Relaxed structures from a DFT study of these cases:
- MoOF4 adsorbed on a full inhibitor layer of bis(dimethylamino)dimethylsilane (bound by SiMe2(NMe2)2 → SiC4H12N* + C2H6N*; 1.3 per nm²) on bare W(110)
- the reaction MoOF4 → MoF4* + O* at a full inhibitor layer of bis(dimethylamino)dimethylsilane (bound by SiMe2(NMe2)2 → SiC4H12N* + C2H6N*; 1.3 per nm²) on bare W(110)
- MoOF4 adsorbed on a full inhibitor layer of bis(dimethylamino)dimethylsilane (bound by SiMe2(NMe2)2 → SiC4H12N* + C2H6N*; 1.3 per nm²), less one molecule per cell, on bare W(110)
- the reaction MoOF4 → MoF4* + O* at a full inhibitor layer of bis(dimethylamino)dimethylsilane (bound by SiMe2(NMe2)2 → SiC4H12N* + C2H6N*; 1.3 per nm²), less one molecule per cell, on bare W(110)

They can include metastable forms and reference structures, such as a clean host or a free molecule. Learned potentials proposed many of the starting structures, and made any amorphous part.

A slab (C12F4H36MoN4OSi2W84), relaxed in r2SCAN+rVV10 with the first 42 atoms held:
144
Lattice="12.9382 0 0 -5.9863 11.47 0 0 0 27.5" pbc="T T F"
W 3.862 0.273 6
W 11.586 0.819 6
W 6.373 1.365 6
W 1.159 1.912 6
W 8.883 2.458 6
W 3.669 3.004 6
W -1.545 3.55 6
W 6.179 4.096 6
W 0.965 4.643 6
W 8.69 5.189 6
W 3.476 5.735 6
W -1.738 6.281 6
W 5.986 6.827 6
W 0.772 7.374 6
W 8.497 7.92 6
W 3.283 8.466 6
W -1.931 9.012 6
W 5.793 9.558 6
W 0.579 10.104 6
W -4.635 10.651 6
W 3.09 11.197 6
W 0 0 8.235
W 7.724 0.546 8.235
W 2.51 1.092 8.235
W 10.235 1.639 8.235
W 5.021 2.185 8.235
W -0.193 2.731 8.235
W 7.531 3.277 8.235
W 2.317 3.823 8.235
W 10.042 4.37 8.235
W 4.828 4.916 8.235
W -0.386 5.462 8.235
W 7.338 6.008 8.235
W 2.124 6.554 8.235
W -3.09 7.101 8.235
W 4.635 7.647 8.235
W -0.579 8.193 8.235
W 7.145 8.739 8.235
W 1.931 9.285 8.235
W -3.283 9.832 8.235
W 4.441 10.378 8.235
W -0.772 10.924 8.235
W 3.864 0.273 10.443
W -1.54 3.546 10.442
W 11.572 0.79 10.473
W 6.371 1.381 10.484
W 1.152 1.927 10.462
W 8.874 2.443 10.471
W 3.666 2.997 10.479
W 6.179 4.108 10.487
W 0.974 4.642 10.471
W 8.69 5.201 10.481
W 3.475 5.72 10.48
W -1.728 6.292 10.469
W 6 6.857 10.489
W 0.792 7.379 10.45
W 8.486 7.907 10.493
W 3.305 8.48 10.47
W -1.935 9.003 10.462
W 5.792 9.553 10.486
W 0.573 10.112 10.462
W -4.652 10.632 10.476
W 3.074 11.19 10.481
W 2.487 1.098 12.626
W 10.241 1.623 12.579
W -0.201 2.702 12.596
W 10.105 4.373 12.573
W 4.797 4.923 12.593
W -0.35 5.445 12.584
W 2.108 6.589 12.6
W 4.645 7.64 12.611
W 1.867 9.297 12.626
W -3.284 9.868 12.576
W -0.792 10.945 12.574
W 6.931 11.464 12.604
W 7.709 0.585 12.742
W 4.999 2.207 12.686
W 7.502 3.307 12.67
W 7.434 6.005 12.725
W -3.022 7.087 12.706
W -0.592 8.21 12.681
W 2.291 3.834 12.808
W 7.185 8.704 12.804
W 4.432 10.371 12.783
N 7.725 4.591 14.426
N -1.788 7.739 14.431
H 7.7 1.598 14.631
H 9.917 4.693 14.582
H -1.029 5.802 14.831
H -2.983 9.484 14.819
Si 2.964 2.034 14.922
Si 2.337 10.439 14.859
H 5.56 2.298 14.965
H 5.71 4.562 15.022
O 7.475 8.826 14.97
N 4.154 10.26 15.029
N 2.214 3.72 15.081
H 0.266 2.857 15.156
C 8.987 4.5 15.172
C -2.117 8.93 15.233
H 10.698 0.8 15.345
H 3.642 8.221 15.258
H 5.364 8.541 15.284
H -1.279 9.633 15.294
C 7.905 0.764 15.361
C -1.232 6.743 15.364
H 0.356 4.592 15.532
C 6.696 4.62 15.481
H 3.934 4.893 15.468
C 4.709 2.079 15.635
H 9.091 3.516 15.642
C 4.402 8.921 15.615
H 5.987 11.097 15.65
C 0.858 3.634 15.656
H 2.4 5.716 15.719
C 2.924 4.761 15.842
H -0.299 7.102 15.812
C 4.917 11.283 15.765
H 8.742 1.146 15.947
H 9.041 5.281 15.935
H 7.014 0.725 15.986
H 1.032 0.807 16.007
H 4.876 1.074 16.028
H 6.77 5.535 16.07
C 2.089 0.972 16.212
H 6.812 3.762 16.155
H -1.949 6.513 16.159
H -2.407 8.643 16.244
H -3.412 11.466 16.232
H 1.628 8.446 16.252
C 1.583 9.531 16.343
H 0.533 9.819 16.429
H 4.786 2.793 16.459
H 0.906 3.388 16.723
Mo 7.609 8.553 16.676
H 4.38 8.957 16.706
F 8.845 7.108 16.837
H 4.676 11.263 16.833
H 2.958 4.509 16.91
H 2.194 1.404 17.214
F 6.321 7.284 17.23
H 2.087 9.827 17.269
F -3.945 9.568 17.458
F 6.516 9.78 17.613

A slab (C12F4H36MoN4OSi2W84, net moment 1.1 μB), relaxed in r2SCAN+rVV10 with the first 42 atoms held:
144
Lattice="12.9382 0 0 -5.9863 11.47 0 0 0 27.5" pbc="T T F"
W 3.862 0.273 6
W 11.586 0.819 6
W 6.373 1.365 6
W 1.159 1.912 6
W 8.883 2.458 6
W 3.669 3.004 6
W -1.545 3.55 6
W 6.179 4.096 6
W 0.965 4.643 6
W 8.69 5.189 6
W 3.476 5.735 6
W -1.738 6.281 6
W 5.986 6.827 6
W 0.772 7.374 6
W 8.497 7.92 6
W 3.283 8.466 6
W -1.931 9.012 6
W 5.793 9.558 6
W 0.579 10.104 6
W -4.635 10.651 6
W 3.09 11.197 6
W 0 0 8.235
W 7.724 0.546 8.235
W 2.51 1.092 8.235
W 10.235 1.639 8.235
W 5.021 2.185 8.235
W -0.193 2.731 8.235
W 7.531 3.277 8.235
W 2.317 3.823 8.235
W 10.042 4.37 8.235
W 4.828 4.916 8.235
W -0.386 5.462 8.235
W 7.338 6.008 8.235
W 2.124 6.554 8.235
W -3.09 7.101 8.235
W 4.635 7.647 8.235
W -0.579 8.193 8.235
W 7.145 8.739 8.235
W 1.931 9.285 8.235
W -3.283 9.832 8.235
W 4.441 10.378 8.235
W -0.772 10.924 8.235
W 3.865 0.273 10.442
W -1.539 3.546 10.443
W 11.572 0.79 10.474
W 6.371 1.382 10.486
W 1.152 1.928 10.461
W 8.873 2.442 10.473
W 3.666 2.998 10.479
W 6.179 4.107 10.489
W 0.974 4.642 10.472
W 8.689 5.202 10.482
W 3.475 5.721 10.481
W -1.728 6.292 10.469
W 6.002 6.858 10.49
W 0.793 7.379 10.451
W 8.487 7.908 10.492
W 3.305 8.48 10.469
W -1.935 9.003 10.463
W 5.791 9.553 10.485
W 0.573 10.113 10.462
W -4.652 10.632 10.477
W 3.074 11.19 10.482
W 2.487 1.099 12.623
W 10.241 1.622 12.58
W -0.201 2.702 12.596
W 10.104 4.372 12.575
W 4.796 4.925 12.594
W -0.35 5.447 12.585
W 2.108 6.589 12.602
W 4.645 7.642 12.61
W 1.867 9.295 12.625
W -3.282 9.868 12.576
W -0.791 10.945 12.573
W 6.931 11.465 12.605
W 7.709 0.585 12.747
W 4.998 2.206 12.689
W 7.499 3.307 12.673
W 7.435 6.006 12.73
W -3.021 7.088 12.706
W -0.591 8.21 12.681
W 2.291 3.835 12.808
W 7.186 8.707 12.811
W 4.432 10.372 12.782
N 7.728 4.588 14.428
N -1.79 7.743 14.428
H 7.725 1.598 14.631
H 9.923 4.686 14.582
H -1.03 5.81 14.836
H -2.976 9.501 14.803
Si 2.953 2.026 14.925
O 7.47 8.841 14.947
Si 2.333 10.428 14.862
H 5.551 2.298 14.952
H 5.714 4.578 15.028
N 4.15 10.255 15.026
H 0.257 2.858 15.149
N 2.208 3.716 15.079
C 8.992 4.486 15.171
C -2.121 8.937 15.226
H 10.684 0.798 15.346
H 3.64 8.216 15.258
H 5.362 8.537 15.276
H -1.276 9.633 15.299
C 7.896 0.754 15.358
C -1.235 6.752 15.366
H 0.351 4.593 15.525
C 6.702 4.619 15.485
H 3.931 4.883 15.474
C 4.703 2.076 15.626
H 9.094 3.496 15.628
C 4.402 8.916 15.611
H 5.98 11.1 15.646
C 0.85 3.634 15.65
H 2.398 5.711 15.72
C 2.919 4.754 15.843
H -0.304 7.114 15.814
C 4.91 11.281 15.762
H 9.049 5.259 15.941
H 6.99 0.72 15.961
H 1.023 0.813 16.028
H 4.876 1.07 16.017
H 8.722 1.119 15.97
H 6.81 3.753 16.149
H 6.789 5.527 16.084
C 2.082 0.975 16.227
H -1.955 6.524 16.159
H -2.428 8.652 16.232
H 1.646 8.444 16.278
H -3.426 11.465 16.256
H 4.786 2.79 16.45
C 1.586 9.529 16.355
H 0.532 9.804 16.437
H 0.894 3.386 16.717
Mo 7.609 8.556 16.659
H 4.386 8.952 16.702
F 8.836 7.088 16.786
H 4.673 11.256 16.831
H 2.948 4.501 16.911
H 2.189 1.414 17.226
F 6.328 7.284 17.238
H 2.086 9.844 17.277
F -3.936 9.537 17.481
F 6.519 9.79 17.606

A slab (C12F4H36MoN4OSi2W84), relaxed in r2SCAN+rVV10 with the first 42 atoms held:
144
Lattice="12.9382 0 0 -5.9863 11.47 0 0 0 27.5" pbc="T T F"
W 3.862 0.273 6
W 11.586 0.819 6
W 6.373 1.365 6
W 1.159 1.912 6
W 8.883 2.458 6
W 3.669 3.004 6
W -1.545 3.55 6
W 6.179 4.096 6
W 0.965 4.643 6
W 8.69 5.189 6
W 3.476 5.735 6
W -1.738 6.281 6
W 5.986 6.827 6
W 0.772 7.374 6
W 8.497 7.92 6
W 3.283 8.466 6
W -1.931 9.012 6
W 5.793 9.558 6
W 0.579 10.104 6
W -4.635 10.651 6
W 3.09 11.197 6
W 0 0 8.235
W 7.724 0.546 8.235
W 2.51 1.092 8.235
W 10.235 1.639 8.235
W 5.021 2.185 8.235
W -0.193 2.731 8.235
W 7.531 3.277 8.235
W 2.317 3.823 8.235
W 10.042 4.37 8.235
W 4.828 4.916 8.235
W -0.386 5.462 8.235
W 7.338 6.008 8.235
W 2.124 6.554 8.235
W -3.09 7.101 8.235
W 4.635 7.647 8.235
W -0.579 8.193 8.235
W 7.145 8.739 8.235
W 1.931 9.285 8.235
W -3.283 9.832 8.235
W 4.441 10.378 8.235
W -0.772 10.924 8.235
W 3.867 0.255 10.446
W 1.158 1.954 10.44
W -1.542 3.559 10.445
W 5.761 9.579 10.436
W 11.566 0.809 10.472
W 6.375 1.369 10.482
W 8.867 2.437 10.475
W 3.672 2.997 10.476
W 6.187 4.111 10.498
W 0.97 4.652 10.468
W 8.684 5.19 10.492
W 3.475 5.716 10.477
W -1.723 6.308 10.482
W 6.002 6.84 10.497
W 0.784 7.38 10.457
W 8.496 7.891 10.484
W 3.304 8.48 10.477
W -1.944 8.998 10.463
W 0.566 10.091 10.482
W -4.646 10.643 10.466
W 3.065 11.181 10.489
W 0.048 0.121 12.589
W 2.494 1.116 12.593
W 10.244 1.616 12.573
W -0.19 2.763 12.582
W 10.084 4.351 12.559
W 4.812 4.899 12.612
W -0.368 5.481 12.608
W 2.118 6.558 12.588
W 4.6 7.588 12.609
W -0.789 10.915 12.564
W 5.016 2.193 12.677
W 7.499 3.263 12.67
W -3.067 7.098 12.676
W 7.113 8.753 12.656
W 1.9 9.29 12.662
W -3.282 9.851 12.692
W 7.735 0.528 12.759
W 2.298 3.824 12.826
W 4.461 10.364 12.832
W -0.572 8.201 12.851
W 7.29 5.953 12.957
O 6.308 10.246 13.811
N 7.843 4.286 14.507
H 7.843 1.563 14.587
H 10.038 4.563 14.574
Mo 8.364 8.31 14.738
H -0.824 5.865 14.812
F -3.157 6.886 14.803
N -0.683 7.983 14.834
F -3.455 10.017 14.787
Si 2.324 10.356 14.933
Si 2.904 1.881 14.958
H 5.495 2.104 14.953
N 2.23 3.608 15.097
F 7.208 6.691 15.052
N 4.125 10.18 15.101
H 0.285 2.758 15.195
H 5.874 4.235 15.238
C 9.148 4.23 15.166
H 3.795 8.084 15.153
C 7.939 0.721 15.336
H 0.734 6.536 15.407
C -0.349 6.698 15.392
H 5.503 8.588 15.361
H 10.797 0.681 15.479
H 9.358 3.221 15.536
H 0.364 4.493 15.525
H 4.02 4.657 15.487
H -1.237 9.893 15.512
C 4.663 1.867 15.639
C 6.887 4.159 15.62
C 4.469 8.827 15.599
C 0.873 3.55 15.676
H 2.555 5.568 15.815
H 7.009 0.754 15.9
C 3.011 4.576 15.883
C -1.227 8.858 15.852
C 4.854 11.159 15.935
H 4.824 0.832 15.953
H 8.755 1.068 15.974
H 9.19 4.937 16.001
H 5.896 10.861 16.018
H 0.975 0.721 16.147
H 7.012 3.19 16.114
H -2.253 8.575 16.117
F 7.474 9.201 16.184
C 2.023 0.942 16.349
H 7.052 4.947 16.356
H -0.749 6.571 16.407
H 4.791 2.518 16.508
H -3.461 11.457 16.493
H 1.624 8.545 16.578
C 1.742 9.628 16.586
H 0.919 3.329 16.749
H 4.36 8.777 16.688
H -0.637 8.782 16.766
H 3.052 4.276 16.939
H 0.809 10.085 16.905
H 4.417 11.197 16.941
H 2.096 1.51 17.283
H 2.499 9.885 17.334

A slab (C12F4H36MoN4OSi2W84, net moment 0.9 μB), relaxed in r2SCAN+rVV10 with the first 42 atoms held:
144
Lattice="12.9382 0 0 -5.9863 11.47 0 0 0 27.5" pbc="T T F"
W 3.862 0.273 6
W 11.586 0.819 6
W 6.373 1.365 6
W 1.159 1.912 6
W 8.883 2.458 6
W 3.669 3.004 6
W -1.545 3.55 6
W 6.179 4.096 6
W 0.965 4.643 6
W 8.69 5.189 6
W 3.476 5.735 6
W -1.738 6.281 6
W 5.986 6.827 6
W 0.772 7.374 6
W 8.497 7.92 6
W 3.283 8.466 6
W -1.931 9.012 6
W 5.793 9.558 6
W 0.579 10.104 6
W -4.635 10.651 6
W 3.09 11.197 6
W 0 0 8.235
W 7.724 0.546 8.235
W 2.51 1.092 8.235
W 10.235 1.639 8.235
W 5.021 2.185 8.235
W -0.193 2.731 8.235
W 7.531 3.277 8.235
W 2.317 3.823 8.235
W 10.042 4.37 8.235
W 4.828 4.916 8.235
W -0.386 5.462 8.235
W 7.338 6.008 8.235
W 2.124 6.554 8.235
W -3.09 7.101 8.235
W 4.635 7.647 8.235
W -0.579 8.193 8.235
W 7.145 8.739 8.235
W 1.931 9.285 8.235
W -3.283 9.832 8.235
W 4.441 10.378 8.235
W -0.772 10.924 8.235
W 3.867 0.256 10.445
W 1.158 1.955 10.441
W -1.542 3.559 10.446
W 5.762 9.578 10.436
W 11.566 0.809 10.473
W 6.375 1.369 10.482
W 8.867 2.436 10.476
W 3.672 2.997 10.475
W 6.188 4.111 10.499
W 0.969 4.653 10.468
W 8.684 5.19 10.491
W 3.473 5.716 10.476
W -1.724 6.309 10.48
W 6 6.838 10.494
W 0.783 7.381 10.458
W 8.494 7.891 10.485
W 3.304 8.481 10.477
W -1.947 8.999 10.464
W 0.566 10.092 10.483
W -4.645 10.644 10.465
W 3.065 11.181 10.49
W 0.05 0.117 12.59
W 2.495 1.116 12.594
W 10.245 1.615 12.574
W -0.193 2.762 12.584
W 10.084 4.357 12.56
W 4.81 4.899 12.611
W -0.367 5.481 12.609
W 2.118 6.556 12.587
W 4.603 7.591 12.603
W 7.113 8.749 12.647
W -0.792 10.916 12.564
W 5.017 2.193 12.677
W 7.501 3.262 12.672
W -3.07 7.091 12.678
W 1.902 9.29 12.665
W -3.289 9.856 12.688
W 7.737 0.528 12.76
W 2.297 3.822 12.827
W -0.574 8.202 12.848
W 4.464 10.363 12.835
W 7.283 5.96 12.958
O 6.314 10.242 13.816
N 7.847 4.294 14.504
H 7.843 1.565 14.585
H 10.04 4.587 14.571
H -0.818 5.879 14.822
F -3.149 6.933 14.801
N -0.678 7.997 14.832
Mo 8.322 8.305 14.781
F -3.459 9.991 14.786
Si 2.328 10.359 14.937
Si 2.904 1.885 14.958
H 5.494 2.102 14.955
N 2.232 3.612 15.099
F 7.158 6.687 15.066
N 4.129 10.181 15.104
H 0.284 2.769 15.199
H 5.878 4.227 15.236
C 9.151 4.253 15.165
H 3.797 8.086 15.159
C 7.944 0.725 15.336
H 0.735 6.554 15.423
C -0.348 6.714 15.4
H 5.503 8.587 15.369
H 10.807 0.681 15.477
H 9.368 3.25 15.546
H 0.371 4.502 15.534
H 4.024 4.661 15.483
H -1.222 9.914 15.501
C 4.662 1.868 15.641
C 6.891 4.153 15.617
C 4.47 8.829 15.605
C 0.877 3.557 15.681
H 2.559 5.573 15.812
C -1.21 8.881 15.849
H 7.016 0.759 15.904
C 3.015 4.581 15.882
C 4.859 11.16 15.936
H 4.821 0.834 15.96
H 8.762 1.075 15.968
H 9.186 4.969 15.993
H 5.901 10.859 16.023
H 0.97 0.722 16.135
H 7.022 3.181 16.104
H -2.232 8.601 16.128
C 2.018 0.939 16.34
F 7.471 9.186 16.261
H 7.052 4.937 16.36
H -0.752 6.596 16.415
H 4.791 2.522 16.508
H -3.468 11.452 16.479
H 1.637 8.557 16.597
C 1.755 9.64 16.599
H 4.362 8.783 16.694
H 0.925 3.334 16.753
H -0.61 8.812 16.756
H 3.059 4.283 16.938
H 0.824 10.099 16.921
H 4.422 11.203 16.942
H 2.091 1.5 17.279
H 2.516 9.901 17.341

A slab (C6F4H18MoN2OSiW84), relaxed in r2SCAN+rVV10 with the first 42 atoms held:
117
Lattice="12.9382 0 0 -5.9863 11.47 0 0 0 25" pbc="T T F"
W 3.862 0.273 6
W 11.586 0.819 6
W 6.373 1.365 6
W 1.159 1.912 6
W 8.883 2.458 6
W 3.669 3.004 6
W -1.545 3.55 6
W 6.179 4.096 6
W 0.965 4.643 6
W 8.69 5.189 6
W 3.476 5.735 6
W -1.738 6.281 6
W 5.986 6.827 6
W 0.772 7.374 6
W 8.497 7.92 6
W 3.283 8.466 6
W -1.931 9.012 6
W 5.793 9.558 6
W 0.579 10.104 6
W -4.635 10.651 6
W 3.09 11.197 6
W 0 0 8.235
W 7.724 0.546 8.235
W 2.51 1.092 8.235
W 10.235 1.639 8.235
W 5.021 2.185 8.235
W -0.193 2.731 8.235
W 7.531 3.277 8.235
W 2.317 3.823 8.235
W 10.042 4.37 8.235
W 4.828 4.916 8.235
W -0.386 5.462 8.235
W 7.338 6.008 8.235
W 2.124 6.554 8.235
W -3.09 7.101 8.235
W 4.635 7.647 8.235
W -0.579 8.193 8.235
W 7.145 8.739 8.235
W 1.931 9.285 8.235
W -3.283 9.832 8.235
W 4.441 10.378 8.235
W -0.772 10.924 8.235
W 1.128 1.925 10.435
W 3.859 0.277 10.49
W 11.568 0.8 10.472
W 6.375 1.349 10.498
W 8.875 2.442 10.476
W 3.651 2.989 10.469
W -1.55 3.56 10.463
W 6.174 4.078 10.5
W 0.962 4.653 10.465
W 8.682 5.184 10.48
W 3.477 5.73 10.462
W -1.742 6.291 10.464
W 5.996 6.826 10.467
W 0.778 7.374 10.463
W 8.502 7.932 10.488
W 3.306 8.469 10.469
W -1.919 9.034 10.481
W 5.801 9.549 10.462
W 0.599 10.106 10.451
W -4.629 10.667 10.48
W 3.089 11.187 10.473
W 10.244 1.66 12.595
W -0.216 2.749 12.583
W 2.279 3.858 12.598
W 10.067 4.377 12.62
W 4.783 4.913 12.605
W -0.383 5.473 12.632
W 2.125 6.57 12.631
W -3.07 7.092 12.622
W 4.647 7.628 12.605
W -0.564 8.152 12.611
W 7.149 8.718 12.615
W 1.959 9.264 12.613
W 6.913 11.457 12.583
W 7.758 0.589 12.717
W 2.413 1.15 12.672
W 7.5 3.305 12.705
W 7.385 6.003 12.71
W -0.707 10.861 12.678
W 4.986 2.169 12.802
W -3.287 9.843 12.797
W 4.458 10.366 12.773
N 7.405 4.654 14.45
Mo 3.906 0.408 14.749
H 7.497 1.42 14.672
F 2.089 1.232 14.816
O 4.889 1.946 14.799
H 5.266 4.593 14.77
H 9.524 4.671 14.841
F -3.209 10 14.827
F -0.563 10.576 14.82
Si 2.57 10.411 14.853
N 4.415 10.497 15.024
H 10.611 1.14 15.186
C 6.221 4.651 15.328
H 4.557 8.398 15.325
C 7.864 0.632 15.389
C 8.556 4.701 15.37
H 12.079 0.213 15.515
H 6.072 9.297 15.541
C 10.991 0.223 15.648
C 4.992 9.322 15.714
H 6.196 5.564 15.933
H 6.981 0.42 15.994
H 8.603 1.168 15.985
H 6.207 3.771 15.979
H 8.562 5.631 15.951
H 8.529 3.848 16.058
H 2.316 8.225 16.079
H 0.886 9.256 16.212
C 1.976 9.251 16.216
F 3.8 0.223 16.673
H 10.771 0.248 16.723
H 4.797 9.377 16.791
H 2.318 9.616 17.191

A slab (C6F4H18MoN2OSiW84), relaxed in r2SCAN+rVV10 with the first 42 atoms held:
117
Lattice="12.9382 0 0 -5.9863 11.47 0 0 0 25" pbc="T T F"
W 3.862 0.273 6
W 11.586 0.819 6
W 6.373 1.365 6
W 1.159 1.912 6
W 8.883 2.458 6
W 3.669 3.004 6
W -1.545 3.55 6
W 6.179 4.096 6
W 0.965 4.643 6
W 8.69 5.189 6
W 3.476 5.735 6
W -1.738 6.281 6
W 5.986 6.827 6
W 0.772 7.374 6
W 8.497 7.92 6
W 3.283 8.466 6
W -1.931 9.012 6
W 5.793 9.558 6
W 0.579 10.104 6
W -4.635 10.651 6
W 3.09 11.197 6
W 0 0 8.235
W 7.724 0.546 8.235
W 2.51 1.092 8.235
W 10.235 1.639 8.235
W 5.021 2.185 8.235
W -0.193 2.731 8.235
W 7.531 3.277 8.235
W 2.317 3.823 8.235
W 10.042 4.37 8.235
W 4.828 4.916 8.235
W -0.386 5.462 8.235
W 7.338 6.008 8.235
W 2.124 6.554 8.235
W -3.09 7.101 8.235
W 4.635 7.647 8.235
W -0.579 8.193 8.235
W 7.145 8.739 8.235
W 1.931 9.285 8.235
W -3.283 9.832 8.235
W 4.441 10.378 8.235
W -0.772 10.924 8.235
W 3.853 0.263 10.479
W 11.585 0.791 10.498
W 6.388 1.385 10.457
W 1.161 1.909 10.471
W 8.887 2.441 10.475
W 3.665 2.997 10.464
W -1.54 3.545 10.464
W 6.185 4.108 10.47
W 0.961 4.638 10.476
W 8.69 5.197 10.491
W 3.47 5.727 10.463
W -1.738 6.281 10.476
W 5.989 6.844 10.466
W 0.781 7.36 10.451
W 8.502 7.923 10.507
W 3.296 8.474 10.47
W -1.924 8.991 10.462
W 5.788 9.557 10.466
W 0.58 10.118 10.465
W -4.654 10.634 10.491
W 3.086 11.193 10.482
W 2.52 1.115 12.632
W 10.261 1.64 12.611
W 4.992 2.221 12.603
W -0.175 2.712 12.631
W 2.296 3.822 12.649
W 10.095 4.349 12.604
W 4.766 4.928 12.605
W -0.37 5.476 12.627
W 2.089 6.554 12.625
W 4.585 7.634 12.585
W -0.578 8.191 12.637
W 1.943 9.27 12.602
W -0.732 11.016 12.61
W -5.962 11.455 12.637
W 7.712 0.596 12.721
W 7.478 3.305 12.684
W 7.339 5.957 12.7
W -3.115 7.024 12.745
W 7.125 8.719 12.688
W -3.257 9.824 12.782
W 4.442 10.385 12.794
O -1.408 9.614 13.821
N 7.43 4.613 14.456
H 7.505 1.544 14.667
F 7.109 8.034 14.74
H 5.313 4.537 14.83
H 9.558 4.724 14.791
Si 2.41 10.461 14.812
F -3.206 7.297 14.866
Mo -4.139 9.122 14.987
N 4.222 10.55 15.075
H 10.367 1.199 15.184
C 8.606 4.615 15.342
C 7.661 0.671 15.357
C 6.273 4.582 15.369
H 4.372 8.461 15.417
H 11.831 0.307 15.642
C 10.742 0.305 15.699
H 6.68 0.472 15.79
F -5.219 10.463 15.777
H 8.651 3.683 15.917
C 4.712 9.397 15.867
H 5.795 9.412 15.887
H 6.298 3.689 16.006
H 6.264 5.475 16.004
H 8.58 5.463 16.035
H 1.999 8.286 16.025
H 0.577 9.334 15.989
H 8.329 1.077 16.12
C 1.663 9.318 16.117
F -2.7 9.655 16.053
H 10.442 0.361 16.754
H 4.332 9.454 16.893
H 1.895 9.685 17.123

A slab (C6F4H18MoN2OSiW84), relaxed in r2SCAN+rVV10 with the first 42 atoms held:
117
Lattice="12.9382 0 0 -5.9863 11.47 0 0 0 25" pbc="T T F"
W 3.862 0.273 6
W 11.586 0.819 6
W 6.373 1.365 6
W 1.159 1.912 6
W 8.883 2.458 6
W 3.669 3.004 6
W -1.545 3.55 6
W 6.179 4.096 6
W 0.965 4.643 6
W 8.69 5.189 6
W 3.476 5.735 6
W -1.738 6.281 6
W 5.986 6.827 6
W 0.772 7.374 6
W 8.497 7.92 6
W 3.283 8.466 6
W -1.931 9.012 6
W 5.793 9.558 6
W 0.579 10.104 6
W -4.635 10.651 6
W 3.09 11.197 6
W 0 0 8.235
W 7.724 0.546 8.235
W 2.51 1.092 8.235
W 10.235 1.639 8.235
W 5.021 2.185 8.235
W -0.193 2.731 8.235
W 7.531 3.277 8.235
W 2.317 3.823 8.235
W 10.042 4.37 8.235
W 4.828 4.916 8.235
W -0.386 5.462 8.235
W 7.338 6.008 8.235
W 2.124 6.554 8.235
W -3.09 7.101 8.235
W 4.635 7.647 8.235
W -0.579 8.193 8.235
W 7.145 8.739 8.235
W 1.931 9.285 8.235
W -3.283 9.832 8.235
W 4.441 10.378 8.235
W -0.772 10.924 8.235
W 3.701 2.984 10.435
W -1.743 6.287 10.448
W 3.865 0.27 10.476
W 11.586 0.823 10.492
W 6.404 1.366 10.465
W 1.168 1.927 10.495
W 8.888 2.442 10.472
W -1.525 3.563 10.482
W 6.193 4.101 10.476
W 0.963 4.649 10.486
W 8.683 5.183 10.472
W 3.462 5.727 10.479
W 5.987 6.84 10.467
W 0.774 7.362 10.481
W 8.487 7.913 10.478
W 3.284 8.467 10.485
W -1.932 9.017 10.459
W 5.787 9.562 10.467
W 0.58 10.114 10.475
W -4.644 10.648 10.466
W 3.085 11.19 10.487
W 2.49 1.008 12.64
W 10.233 1.66 12.592
W 5.003 2.203 12.642
W 10.042 4.383 12.578
W 4.84 4.988 12.569
W -3.103 7.1 12.598
W 4.649 7.668 12.605
W -0.601 8.227 12.6
W 7.147 8.726 12.636
W 1.913 9.294 12.647
W -3.292 9.813 12.634
W -0.766 10.901 12.605
W -5.968 11.462 12.606
W 7.7 0.602 12.743
W 7.471 3.308 12.691
W 2.355 3.819 12.689
W -0.444 5.51 12.68
W 7.377 6.015 12.728
W -0.186 2.739 12.776
W 2.114 6.557 12.787
W 4.449 10.391 12.784
O 3.382 2.348 13.828
N 7.373 4.641 14.453
H 7.556 1.524 14.707
H 5.225 4.596 14.749
Mo 1.166 4.582 14.764
H 9.483 4.676 14.846
F -0.576 5.593 14.784
Si 2.526 10.475 14.849
F -0.01 2.905 14.927
F 2.044 6.42 14.935
N 4.365 10.558 15.044
H 10.537 1.207 15.162
C 6.178 4.59 15.313
C 7.799 0.685 15.413
C 8.519 4.675 15.379
H 4.487 8.468 15.395
H 12.019 0.306 15.495
C 10.933 0.302 15.639
H 6.008 9.356 15.596
C 4.928 9.396 15.765
H 6.862 0.474 15.932
H 6.149 3.667 15.906
F 2.459 3.835 15.912
H 8.503 3.799 16.04
H 6.151 5.454 15.987
H 8.508 5.586 15.989
H 8.508 1.146 16.105
H 2.216 8.317 16.132
H 0.802 9.363 16.191
C 1.893 9.351 16.226
H 10.717 0.35 16.715
H 4.727 9.478 16.839
H 2.212 9.745 17.198
